Relaxed structures: Fm-3m Ni(100) on I4/mcm W2B(001)

5 cells of Ni(100) on 1 of W2B(001), with [031] along [010]; the film is strained by +1.0% and +1.0% in the plane and −1.1% along its normal. The learned potential PET-MAD placed the film on the substrate, for up to three pairs of terminations. DFT then relaxed up to 6 Å on each side of the interface, with the rest of the substrate held and the rest of the film rigid, and the same atoms of each slab alone.

The interface (B10Ni35W20), relaxed in r2SCAN+rVV10:
65
Lattice="5.5419 0 0 0 5.5419 0 0 0 35.84" pbc="T T F"
B 2.771 2.765 6.664
W 1.791 0.972 7.429
W 4.569 1.786 7.429
W 0.974 3.752 7.426
W 3.76 4.561 7.425
B 2.771 2.768 8.558
B 0.001 5.54 8.606
W 3.719 0.955 9.763
W 0.958 1.822 9.763
W 4.584 3.719 9.76
W 1.822 4.582 9.762
B 2.772 2.769 11.019
B 0.001 5.54 10.974
W 1.828 0.943 12.151
W 4.599 1.828 12.151
W 0.943 3.714 12.151
W 3.714 4.599 12.151
B 2.771 2.771 13.267
B 0 0 13.415
W 3.686 0.973 14.523
W 0.973 1.857 14.523
W 4.569 3.686 14.523
W 1.857 4.57 14.523
B 0 0.001 15.565
B 2.771 2.771 15.88
W 1.762 0.871 16.895
W 4.672 1.763 16.895
W 0.871 3.78 16.895
W 3.78 4.672 16.895
B 2.771 2.772 17.822
Ni 0 0.001 18.73
Ni 3.337 1.07 18.924
Ni 1.07 2.206 18.924
Ni 4.472 3.337 18.924
Ni 2.206 4.472 18.924
Ni 1.646 0.538 20.642
Ni 5.005 1.646 20.641
Ni 2.771 2.771 20.644
Ni 0.538 3.897 20.642
Ni 3.897 5.005 20.642
Ni 0.001 0 22.346
Ni 3.327 1.111 22.326
Ni 1.111 2.216 22.326
Ni 4.432 3.327 22.326
Ni 2.216 4.431 22.326
Ni 1.663 0.554 24.038
Ni 4.988 1.663 24.038
Ni 2.771 2.771 24.038
Ni 0.555 3.879 24.038
Ni 3.88 4.988 24.038
Ni 0 0 25.753
Ni 3.326 1.109 25.753
Ni 1.109 2.217 25.753
Ni 4.434 3.325 25.753
Ni 2.217 4.434 25.753
Ni 1.663 0.554 27.468
Ni 4.988 1.663 27.468
Ni 2.771 2.771 27.468
Ni 0.555 3.879 27.468
Ni 3.88 4.988 27.468
Ni 0 0 29.182
Ni 3.326 1.109 29.182
Ni 1.109 2.217 29.182
Ni 4.434 3.325 29.182
Ni 2.217 4.434 29.182

The strained slab of Fm-3m Ni(100) alone (Ni35), relaxed in r2SCAN+rVV10:
35
Lattice="5.5419 0 0 0 5.5419 0 0 0 24" pbc="T T F"
Ni 3.324 1.104 6.911
Ni 1.107 2.213 6.911
Ni 4.432 3.321 6.911
Ni 2.216 4.43 6.911
Ni 5.541 5.538 6.911
Ni 1.661 0.55 8.557
Ni 4.987 1.659 8.557
Ni 2.77 2.767 8.557
Ni 0.553 3.875 8.557
Ni 3.878 4.984 8.557
Ni 3.324 1.105 10.288
Ni 1.107 2.213 10.288
Ni 4.432 3.321 10.288
Ni 2.216 4.43 10.288
Ni 5.541 5.538 10.288
Ni 1.661 0.55 12
Ni 4.987 1.659 12
Ni 2.77 2.767 12
Ni 0.553 3.875 12
Ni 3.878 4.984 12
Ni 3.324 1.105 13.715
Ni 1.107 2.213 13.715
Ni 4.432 3.321 13.715
Ni 2.216 4.43 13.715
Ni 5.541 5.538 13.715
Ni 1.661 0.55 15.429
Ni 4.987 1.659 15.429
Ni 2.77 2.767 15.429
Ni 0.553 3.875 15.429
Ni 3.878 4.984 15.429
Ni 3.324 1.105 17.144
Ni 1.107 2.213 17.144
Ni 4.432 3.321 17.144
Ni 2.216 4.43 17.144
Ni 5.541 5.538 17.144

The interface (B10Ni35W20), relaxed in r2SCAN+rVV10:
65
Lattice="5.5419 0 0 0 5.5419 0 0 0 35.84" pbc="T T F"
B 0.002 0 6.702
B 2.773 2.767 6.699
W 1.821 0.953 7.42
W 4.589 1.816 7.418
W 0.956 3.723 7.42
W 3.728 4.586 7.417
B 2.773 2.768 8.627
B 0.001 5.54 8.627
W 3.722 0.947 9.777
W 0.951 1.821 9.778
W 4.593 3.721 9.775
W 1.821 4.591 9.778
B 2.772 2.769 10.999
B 0.002 5.541 11.002
W 1.844 0.947 12.157
W 4.594 1.841 12.157
W 0.949 3.697 12.157
W 3.7 4.591 12.157
B 0 5.54 13.264
B 2.771 2.769 13.42
W 3.742 0.914 14.527
W 0.916 1.798 14.527
W 4.626 3.74 14.527
W 1.8 4.624 14.527
B 2.771 2.769 15.613
B 0 5.54 15.842
W 1.873 1.002 16.904
W 4.536 1.87 16.905
W 1.004 3.666 16.904
W 3.668 4.534 16.904
Ni 2.77 2.767 18.727
Ni 3.866 0.552 18.894
Ni 0.555 1.67 18.894
Ni 4.984 3.862 18.894
Ni 1.673 4.981 18.894
Ni 2.224 1.118 20.601
Ni 4.417 2.219 20.601
Ni 1.122 3.311 20.601
Ni 3.315 4.412 20.601
Ni 5.54 5.536 20.59
Ni 3.88 0.551 22.287
Ni 0.555 1.654 22.287
Ni 2.769 2.765 22.305
Ni 4.983 3.875 22.287
Ni 1.659 4.978 22.287
Ni 2.215 1.102 24
Ni 4.432 2.21 24
Ni 1.107 3.319 24
Ni 3.324 4.427 24
Ni 5.54 5.536 24
Ni 3.878 0.548 25.715
Ni 0.552 1.656 25.715
Ni 2.769 2.764 25.715
Ni 4.986 3.873 25.715
Ni 1.661 4.981 25.715
Ni 2.215 1.102 27.43
Ni 4.432 2.21 27.43
Ni 1.107 3.319 27.43
Ni 3.324 4.427 27.43
Ni 5.54 5.536 27.43
Ni 3.878 0.548 29.144
Ni 0.552 1.656 29.144
Ni 2.769 2.764 29.144
Ni 4.986 3.873 29.144
Ni 1.661 4.981 29.144

The interface (B10Ni35W20), relaxed in r2SCAN+rVV10:
65
Lattice="5.5419 0 0 0 5.5419 0 0 0 35.84" pbc="T T F"
W 3.825 0.873 6.97
W 0.875 1.709 6.964
W 4.668 3.824 6.971
W 1.712 4.669 6.964
B 2.767 2.77 7.811
B 0 5.54 8.243
W 1.85 0.987 9.266
W 4.555 1.849 9.27
W 0.987 3.691 9.268
W 3.693 4.556 9.271
B 0.001 5.54 10.401
B 2.772 2.77 10.561
W 3.714 0.943 11.656
W 0.943 1.828 11.656
W 4.599 3.714 11.656
W 1.828 4.599 11.656
B 2.771 2.771 12.795
B 0 0 12.861
W 1.839 0.956 14.027
W 4.586 1.839 14.027
W 0.955 3.702 14.027
W 3.702 4.586 14.027
B 0 0 15.14
B 2.771 2.77 15.243
W 3.701 0.936 16.408
W 0.935 1.84 16.408
W 4.606 3.7 16.406
W 1.841 4.606 16.406
B 0 5.54 16.929
B 2.771 2.772 17.503
Ni 2.202 1.073 18.553
Ni 4.471 2.203 18.552
Ni 1.071 3.343 18.552
Ni 3.342 4.473 18.551
Ni 0.001 0.003 18.758
Ni 2.772 2.773 20.301
Ni 4.993 3.861 20.35
Ni 1.685 4.995 20.35
Ni 3.859 0.552 20.35
Ni 0.55 1.687 20.35
Ni 0.001 0.003 22.03
Ni 2.218 1.118 22.034
Ni 4.427 2.22 22.034
Ni 1.116 3.327 22.034
Ni 3.325 4.429 22.034
Ni 3.88 0.557 23.741
Ni 0.555 1.665 23.741
Ni 2.771 2.774 23.741
Ni 4.988 3.882 23.741
Ni 1.663 4.99 23.741
Ni 0.001 0.003 25.456
Ni 2.217 1.111 25.456
Ni 4.434 2.22 25.456
Ni 1.109 3.328 25.456
Ni 3.326 4.436 25.456
Ni 3.88 0.557 27.171
Ni 0.555 1.665 27.171
Ni 2.771 2.774 27.171
Ni 4.988 3.882 27.171
Ni 1.663 4.99 27.171
Ni 0.001 0.003 28.886
Ni 2.217 1.111 28.886
Ni 4.434 2.22 28.886
Ni 1.109 3.328 28.886
Ni 3.326 4.436 28.886
